Relaxed structures from a DFT study of acetic acid adsorbed on bare Al(111)

They can include metastable forms and reference structures, such as a clean host or a free molecule. Learned potentials proposed many of the starting structures, and made any amorphous part.

The free adsorbate (C2H4O2), relaxed in r2SCAN+rVV10:
8
C2H4O2
C -0.958 0.011 0.084
C 0.49 0.224 -0.228
O 0.944 1.063 -0.96
O 1.272 -0.668 0.429
H -1.254 -0.994 -0.22
H -1.557 0.751 -0.435
H -1.119 0.08 1.16
H 2.183 -0.467 0.17

A slab (Al64C2H4O2), relaxed in r2SCAN+rVV10 with the first 32 atoms held:
72
Lattice="11.281 0 0 -5.6405 9.7697 0 0 0 28" pbc="T T F"
Al 0 1.628 5
Al 2.82 1.628 5
Al 5.641 1.628 5
Al 8.461 1.628 5
Al -1.41 4.071 5
Al 1.41 4.071 5
Al 4.23 4.071 5
Al 7.051 4.071 5
Al -2.82 6.513 5
Al 0 6.513 5
Al 2.82 6.513 5
Al 5.641 6.513 5
Al -4.23 8.956 5
Al -1.41 8.956 5
Al 1.41 8.956 5
Al 4.23 8.956 5
Al 1.41 0.814 7.303
Al 4.23 0.814 7.303
Al 7.051 0.814 7.303
Al 9.871 0.814 7.303
Al 0 3.257 7.303
Al 2.82 3.257 7.303
Al 5.641 3.257 7.303
Al 8.461 3.257 7.303
Al -1.41 5.699 7.303
Al 1.41 5.699 7.303
Al 4.23 5.699 7.303
Al 7.051 5.699 7.303
Al -2.82 8.141 7.303
Al 0 8.141 7.303
Al 2.82 8.141 7.303
Al 5.641 8.141 7.303
Al 2.796 0.008 9.599
Al 11.268 0 9.607
Al 1.399 2.443 9.596
Al 4.211 2.449 9.599
Al 9.864 2.448 9.621
Al 7.039 2.455 9.612
Al -2.827 4.902 9.621
Al -0.004 4.925 9.622
Al 2.814 4.914 9.613
Al 5.639 4.895 9.608
Al -1.401 7.327 9.619
Al 4.209 7.316 9.614
Al 7.039 7.339 9.616
Al 0.001 9.764 9.607
Al 2.788 9.766 9.614
Al 1.413 7.326 9.858
Al 1.387 4.026 11.847
Al -0.024 1.627 11.917
Al 2.791 1.638 11.924
Al 5.606 1.665 11.909
Al 8.438 1.655 11.946
Al 4.232 4.053 11.904
Al 7.046 4.086 11.926
Al 5.651 6.515 11.937
Al -4.27 8.959 11.925
Al -1.492 8.997 11.864
Al 4.214 8.969 11.887
Al -1.424 4.086 11.952
Al -2.851 6.522 11.953
Al -0.095 6.513 12.137
Al 1.372 9.074 12.087
Al 2.919 6.462 12.153
O 2.236 6.484 13.821
C 0.958 6.943 13.908
O 1.102 8.529 13.897
H 1.826 8.726 14.515
C 0.326 6.623 15.233
H 0.182 5.543 15.297
H -0.643 7.112 15.334
H 0.98 6.927 16.06

A slab (Al64C2H4O2), relaxed in r2SCAN+rVV10 with the first 32 atoms held:
72
Lattice="11.281 0 0 -5.6405 9.7697 0 0 0 28" pbc="T T F"
Al 0 1.628 5
Al 2.82 1.628 5
Al 5.641 1.628 5
Al 8.461 1.628 5
Al -1.41 4.071 5
Al 1.41 4.071 5
Al 4.23 4.071 5
Al 7.051 4.071 5
Al -2.82 6.513 5
Al 0 6.513 5
Al 2.82 6.513 5
Al 5.641 6.513 5
Al -4.23 8.956 5
Al -1.41 8.956 5
Al 1.41 8.956 5
Al 4.23 8.956 5
Al 1.41 0.814 7.303
Al 4.23 0.814 7.303
Al 7.051 0.814 7.303
Al 9.871 0.814 7.303
Al 0 3.257 7.303
Al 2.82 3.257 7.303
Al 5.641 3.257 7.303
Al 8.461 3.257 7.303
Al -1.41 5.699 7.303
Al 1.41 5.699 7.303
Al 4.23 5.699 7.303
Al 7.051 5.699 7.303
Al -2.82 8.141 7.303
Al 0 8.141 7.303
Al 2.82 8.141 7.303
Al 5.641 8.141 7.303
Al 8.457 0.006 9.593
Al 11.265 0.014 9.601
Al 1.395 2.446 9.617
Al 4.209 2.441 9.623
Al 7.04 2.441 9.616
Al -1.415 2.451 9.604
Al -2.831 4.912 9.608
Al -0.002 4.909 9.612
Al 2.811 4.883 9.608
Al 5.623 4.891 9.612
Al -4.22 7.327 9.624
Al 1.38 7.317 9.612
Al 4.22 7.341 9.603
Al -2.816 9.763 9.626
Al -0.041 9.751 9.622
Al -1.414 7.329 9.872
Al 1.439 8.998 11.841
Al 5.616 1.632 11.948
Al 8.451 1.646 11.91
Al -0.022 1.661 11.925
Al -1.428 4.073 11.886
Al 1.413 4.061 11.934
Al 4.213 4.069 11.93
Al 7.01 4.066 11.934
Al 2.837 6.522 11.905
Al 5.598 6.525 11.923
Al -4.309 9.012 11.871
Al 4.207 8.976 11.925
Al 2.796 1.654 11.964
Al -2.925 6.448 12.116
Al 0.086 6.446 12.143
Al -1.457 9.044 12.155
O -0.263 7.037 13.812
O -2.613 6.921 13.915
C -1.259 7.924 13.922
H -3.359 7.403 14.301
C -1.323 8.573 15.275
H -2.219 9.188 15.386
H -0.456 9.231 15.369
H -1.277 7.822 16.068

A slab (Al64C2H4O2), relaxed in r2SCAN+rVV10 with the first 32 atoms held:
72
Lattice="11.281 0 0 -5.6405 9.7697 0 0 0 28" pbc="T T F"
Al 0 1.628 5
Al 2.82 1.628 5
Al 5.641 1.628 5
Al 8.461 1.628 5
Al -1.41 4.071 5
Al 1.41 4.071 5
Al 4.23 4.071 5
Al 7.051 4.071 5
Al -2.82 6.513 5
Al 0 6.513 5
Al 2.82 6.513 5
Al 5.641 6.513 5
Al -4.23 8.956 5
Al -1.41 8.956 5
Al 1.41 8.956 5
Al 4.23 8.956 5
Al 1.41 0.814 7.303
Al 4.23 0.814 7.303
Al 7.051 0.814 7.303
Al 9.871 0.814 7.303
Al 0 3.257 7.303
Al 2.82 3.257 7.303
Al 5.641 3.257 7.303
Al 8.461 3.257 7.303
Al -1.41 5.699 7.303
Al 1.41 5.699 7.303
Al 4.23 5.699 7.303
Al 7.051 5.699 7.303
Al -2.82 8.141 7.303
Al 0 8.141 7.303
Al 2.82 8.141 7.303
Al 5.641 8.141 7.303
Al 2.805 0.006 9.62
Al 5.624 0.006 9.619
Al 8.446 0.009 9.622
Al 11.275 0.005 9.616
Al 4.223 2.443 9.617
Al 1.4 2.47 9.632
Al 7.039 2.452 9.622
Al 9.849 2.451 9.629
Al 0.004 4.879 9.645
Al 2.79 4.875 9.623
Al 5.631 4.893 9.617
Al 8.449 4.897 9.62
Al -1.425 7.33 9.622
Al 1.389 7.339 9.617
Al 4.223 7.33 9.616
Al 7.045 7.331 9.626
Al -0.025 1.632 11.916
Al 2.809 1.633 11.932
Al 5.63 1.635 11.944
Al -1.436 4.076 11.938
Al 4.228 4.076 11.916
Al 7.037 4.08 11.949
Al -0.017 6.527 11.943
Al 2.805 6.533 11.905
Al 5.632 6.522 11.948
Al -4.242 8.961 11.949
Al -1.427 8.965 11.947
Al 4.215 8.965 11.942
Al 8.44 1.639 11.968
Al -2.839 6.524 11.955
Al 1.39 8.97 11.954
Al 1.395 4.077 12.233
H -0.472 2.992 14.181
O 1.555 4.161 14.172
O -0.205 3.146 15.133
C 0.919 3.809 15.178
C 1.397 4.159 16.54
H 2.483 4.114 16.566
H 1.103 5.192 16.742
H 0.951 3.514 17.291

A slab (Al64), relaxed in r2SCAN+rVV10 with the first 32 atoms held:
64
Lattice="11.281 0 0 -5.6405 9.7697 0 0 0 24" pbc="T T F"
Al 0 1.628 5
Al 2.82 1.628 5
Al 5.641 1.628 5
Al 8.461 1.628 5
Al -1.41 4.071 5
Al 1.41 4.071 5
Al 4.23 4.071 5
Al 7.051 4.071 5
Al -2.82 6.513 5
Al 0 6.513 5
Al 2.82 6.513 5
Al 5.641 6.513 5
Al -4.23 8.956 5
Al -1.41 8.956 5
Al 1.41 8.956 5
Al 4.23 8.956 5
Al 1.41 0.814 7.303
Al 4.23 0.814 7.303
Al 7.051 0.814 7.303
Al 9.871 0.814 7.303
Al 0 3.257 7.303
Al 2.82 3.257 7.303
Al 5.641 3.257 7.303
Al 8.461 3.257 7.303
Al -1.41 5.699 7.303
Al 1.41 5.699 7.303
Al 4.23 5.699 7.303
Al 7.051 5.699 7.303
Al -2.82 8.141 7.303
Al 0 8.141 7.303
Al 2.82 8.141 7.303
Al 5.641 8.141 7.303
Al 2.806 0.008 9.62
Al 5.628 0.007 9.623
Al 8.447 0.007 9.627
Al 11.267 0.008 9.623
Al 1.396 2.451 9.623
Al 4.217 2.451 9.62
Al 7.038 2.45 9.623
Al 9.857 2.451 9.626
Al -0.014 4.894 9.627
Al 2.806 4.894 9.624
Al 5.627 4.894 9.621
Al 8.448 4.893 9.624
Al -1.422 7.335 9.624
Al 1.396 7.335 9.631
Al 4.215 7.336 9.624
Al 7.037 7.336 9.621
Al 2.801 1.639 11.946
Al 5.621 1.639 11.948
Al 4.211 4.082 11.946
Al 7.031 4.083 11.949
Al -2.839 6.525 11.95
Al 5.621 6.525 11.947
Al -4.249 8.966 11.947
Al -1.429 8.967 11.949
Al -0.019 1.639 11.956
Al 8.441 1.639 11.96
Al -1.429 4.083 11.96
Al 1.391 4.083 11.956
Al -0.018 6.526 11.964
Al 2.801 6.524 11.96
Al 1.39 8.966 11.963
Al 4.21 8.966 11.957

A slab (Al64C2H4O2), relaxed in rev-vdW-DF2 with the first 32 atoms held:
72
Lattice="11.4311 0 0 -5.7155 9.8996 0 0 0 28.3724" pbc="T T F"
Al 0 1.65 5.066
Al 2.857 1.65 5.066
Al 5.716 1.65 5.066
Al 8.573 1.65 5.066
Al -1.429 4.125 5.066
Al 1.429 4.125 5.066
Al 4.286 4.125 5.066
Al 7.145 4.125 5.066
Al -2.857 6.6 5.066
Al 0 6.6 5.066
Al 2.857 6.6 5.066
Al 5.716 6.6 5.066
Al -4.286 9.075 5.066
Al -1.429 9.075 5.066
Al 1.429 9.075 5.066
Al 4.286 9.075 5.066
Al 1.429 0.825 7.4
Al 4.286 0.825 7.4
Al 7.145 0.825 7.4
Al 10.002 0.825 7.4
Al 0 3.3 7.4
Al 2.858 3.3 7.4
Al 5.716 3.3 7.4
Al 8.573 3.3 7.4
Al -1.429 5.775 7.4
Al 1.429 5.775 7.4
Al 4.286 5.775 7.4
Al 7.145 5.775 7.4
Al -2.857 8.249 7.4
Al 0 8.249 7.4
Al 2.858 8.249 7.4
Al 5.716 8.249 7.4
Al 2.845 0 9.725
Al 1.429 2.464 9.728
Al 4.281 2.472 9.72
Al 7.148 2.478 9.746
Al 2.865 4.973 9.73
Al 5.73 4.954 9.736
Al -4.282 7.43 9.738
Al -1.394 7.414 9.734
Al 4.275 7.404 9.734
Al 0.022 9.879 9.719
Al 2.836 9.883 9.743
Al 5.712 9.892 9.741
Al -1.426 2.471 9.761
Al -2.846 4.959 9.755
Al 0.01 4.984 9.75
Al 1.453 7.405 10.072
Al 1.432 4.07 12.013
Al -1.475 9.094 12.01
Al -0.002 1.63 12.099
Al 2.851 1.641 12.086
Al 5.705 1.669 12.062
Al 8.58 1.662 12.138
Al -1.41 4.124 12.138
Al 4.314 4.088 12.06
Al 7.172 4.123 12.088
Al -2.846 6.593 12.106
Al 5.761 6.585 12.097
Al -4.303 9.056 12.087
Al 4.285 9.066 12.062
Al -0.067 6.575 12.344
Al 1.415 9.199 12.271
Al 3.011 6.521 12.355
O 2.293 6.558 14.023
C 1.01 7.013 14.11
O 1.135 8.611 14.094
H 1.863 8.823 14.721
C 0.375 6.689 15.44
H 0.235 5.599 15.505
H -0.604 7.177 15.54
H 1.03 6.998 16.274

A slab (Al64C2H4O2), relaxed in vdW-DF2 with the first 32 atoms held:
72
Lattice="11.5698 0 0 -5.7849 10.0198 0 0 0 28.7168" pbc="T T F"
Al 0 1.67 5.128
Al 2.892 1.67 5.128
Al 5.785 1.67 5.128
Al 8.678 1.67 5.128
Al -1.446 4.175 5.128
Al 1.446 4.175 5.128
Al 4.338 4.175 5.128
Al 7.231 4.175 5.128
Al -2.892 6.68 5.128
Al 0 6.68 5.128
Al 2.892 6.68 5.128
Al 5.785 6.68 5.128
Al -4.338 9.185 5.128
Al -1.446 9.185 5.128
Al 1.446 9.185 5.128
Al 4.338 9.185 5.128
Al 1.446 0.835 7.49
Al 4.338 0.835 7.49
Al 7.231 0.835 7.49
Al 10.124 0.835 7.49
Al 0 3.34 7.49
Al 2.892 3.34 7.49
Al 5.785 3.34 7.49
Al 8.678 3.34 7.49
Al -1.446 5.845 7.49
Al 1.446 5.845 7.49
Al 4.338 5.845 7.49
Al 7.231 5.845 7.49
Al -2.892 8.349 7.49
Al 0 8.349 7.49
Al 2.892 8.349 7.49
Al 5.785 8.349 7.49
Al 1.464 2.455 9.832
Al 4.343 2.494 9.815
Al 2.925 5.048 9.834
Al -4.302 7.565 9.817
Al -2.856 10.004 9.806
Al 7.191 2.524 9.891
Al 10.093 2.48 9.86
Al -2.848 5.048 9.874
Al 0.076 5.025 9.888
Al 5.808 5.092 9.861
Al -1.312 7.488 9.865
Al 4.295 7.552 9.877
Al 0.009 9.953 9.89
Al 2.777 9.97 9.911
Al 5.72 9.999 9.874
Al 1.518 7.448 10.646
Al -0.027 1.441 12.248
Al 2.94 1.564 12.18
Al 1.448 3.894 12.208
Al 4.32 4.247 12.19
Al 7.23 4.326 12.216
Al 5.961 6.797 12.245
Al -4.092 9.116 12.216
Al 5.682 1.843 12.254
Al 8.512 1.791 12.311
Al -1.429 4.026 12.27
Al -2.642 6.648 12.262
Al -1.131 9.107 12.331
Al 3.877 9.344 12.403
Al 0.074 6.313 12.744
Al 3.244 6.735 12.761
Al 1.229 9.885 13.674
O 2.405 6.557 14.436
C 1.119 6.349 14.495
O 1.147 9.689 15.407
H -0.405 5.715 15.886
C 0.557 6.231 15.884
H 1.902 9.814 15.995
H 0.397 7.252 16.258
H 1.26 5.732 16.557

The free adsorbate (C2H4O2), relaxed in rev-vdW-DF2:
8
C2H4O2
C -0.962 0.01 0.085
C 0.491 0.226 -0.227
O 0.949 1.078 -0.956
O 1.279 -0.679 0.426
H -1.261 -1.004 -0.214
H -1.566 0.751 -0.446
H -1.131 0.091 1.167
H 2.2 -0.473 0.165

The free adsorbate (C2H4O2), relaxed in vdW-DF2:
8
C2H4O2
C -0.971 0.01 0.086
C 0.491 0.234 -0.233
O 0.948 1.088 -0.963
O 1.291 -0.684 0.427
H -1.264 -0.998 -0.212
H -1.574 0.743 -0.441
H -1.134 0.092 1.161
H 2.212 -0.485 0.175

A slab (Al64), relaxed in rev-vdW-DF2 with the first 32 atoms held:
64
Lattice="11.4311 0 0 -5.7155 9.8996 0 0 0 28.3724" pbc="T T F"
Al 0 1.65 5.066
Al 2.857 1.65 5.066
Al 5.716 1.65 5.066
Al 8.573 1.65 5.066
Al -1.429 4.125 5.066
Al 1.429 4.125 5.066
Al 4.286 4.125 5.066
Al 7.145 4.125 5.066
Al -2.857 6.6 5.066
Al 0 6.6 5.066
Al 2.857 6.6 5.066
Al 5.716 6.6 5.066
Al -4.286 9.075 5.066
Al -1.429 9.075 5.066
Al 1.429 9.075 5.066
Al 4.286 9.075 5.066
Al 1.429 0.825 7.4
Al 4.286 0.825 7.4
Al 7.145 0.825 7.4
Al 10.002 0.825 7.4
Al 0 3.3 7.4
Al 2.858 3.3 7.4
Al 5.716 3.3 7.4
Al 8.573 3.3 7.4
Al -1.429 5.775 7.4
Al 1.429 5.775 7.4
Al 4.286 5.775 7.4
Al 7.145 5.775 7.4
Al -2.857 8.249 7.4
Al 0 8.249 7.4
Al 2.858 8.249 7.4
Al 5.716 8.249 7.4
Al -1.419 2.469 9.754
Al 1.438 2.47 9.752
Al 4.296 2.47 9.751
Al 7.154 2.469 9.752
Al -2.848 4.944 9.752
Al 0.01 4.944 9.754
Al 2.867 4.944 9.753
Al 5.725 4.944 9.751
Al -4.277 7.419 9.752
Al -1.419 7.419 9.752
Al 1.439 7.419 9.752
Al 4.296 7.419 9.752
Al -5.706 9.894 9.752
Al -2.848 9.894 9.751
Al 0.01 9.894 9.752
Al 2.868 9.894 9.753
Al 0.022 1.637 12.123
Al 2.88 1.637 12.12
Al 5.737 1.637 12.121
Al 8.595 1.637 12.124
Al -1.407 4.112 12.124
Al 1.451 4.112 12.124
Al 4.309 4.112 12.12
Al 7.166 4.112 12.12
Al -2.836 6.587 12.121
Al 0.022 6.587 12.123
Al 2.879 6.587 12.122
Al 5.737 6.587 12.12
Al -4.264 9.062 12.12
Al -1.407 9.062 12.122
Al 1.451 9.061 12.122
Al 4.309 9.062 12.123

A slab (Al64), relaxed in vdW-DF2 with the first 32 atoms held:
64
Lattice="11.5698 0 0 -5.7849 10.0198 0 0 0 28.7168" pbc="T T F"
Al 0 1.67 5.128
Al 2.892 1.67 5.128
Al 5.785 1.67 5.128
Al 8.678 1.67 5.128
Al -1.446 4.175 5.128
Al 1.446 4.175 5.128
Al 4.338 4.175 5.128
Al 7.231 4.175 5.128
Al -2.892 6.68 5.128
Al 0 6.68 5.128
Al 2.892 6.68 5.128
Al 5.785 6.68 5.128
Al -4.338 9.185 5.128
Al -1.446 9.185 5.128
Al 1.446 9.185 5.128
Al 4.338 9.185 5.128
Al 1.446 0.835 7.49
Al 4.338 0.835 7.49
Al 7.231 0.835 7.49
Al 10.124 0.835 7.49
Al 0 3.34 7.49
Al 2.892 3.34 7.49
Al 5.785 3.34 7.49
Al 8.678 3.34 7.49
Al -1.446 5.845 7.49
Al 1.446 5.845 7.49
Al 4.338 5.845 7.49
Al 7.231 5.845 7.49
Al -2.892 8.349 7.49
Al 0 8.349 7.49
Al 2.892 8.349 7.49
Al 5.785 8.349 7.49
Al -1.423 2.491 9.873
Al 1.469 2.491 9.87
Al 4.362 2.491 9.869
Al 7.255 2.491 9.871
Al -2.869 4.996 9.872
Al 0.024 4.997 9.873
Al 2.916 4.997 9.87
Al 5.808 4.996 9.87
Al -4.314 7.501 9.87
Al -1.422 7.501 9.872
Al 1.47 7.501 9.873
Al 4.362 7.501 9.87
Al -5.762 10.006 9.87
Al -2.869 10.006 9.869
Al 0.024 10.006 9.871
Al 2.916 10.006 9.872
Al 0.041 1.646 12.28
Al 2.933 1.647 12.275
Al 5.825 1.647 12.278
Al 8.718 1.647 12.282
Al -1.405 4.151 12.285
Al 1.487 4.151 12.28
Al 4.379 4.151 12.276
Al 7.271 4.152 12.28
Al -2.852 6.657 12.281
Al 0.041 6.655 12.284
Al 2.934 6.655 12.28
Al 5.826 6.657 12.276
Al -4.298 9.161 12.275
Al -1.406 9.161 12.279
Al 1.487 9.161 12.281
Al 4.38 9.161 12.279
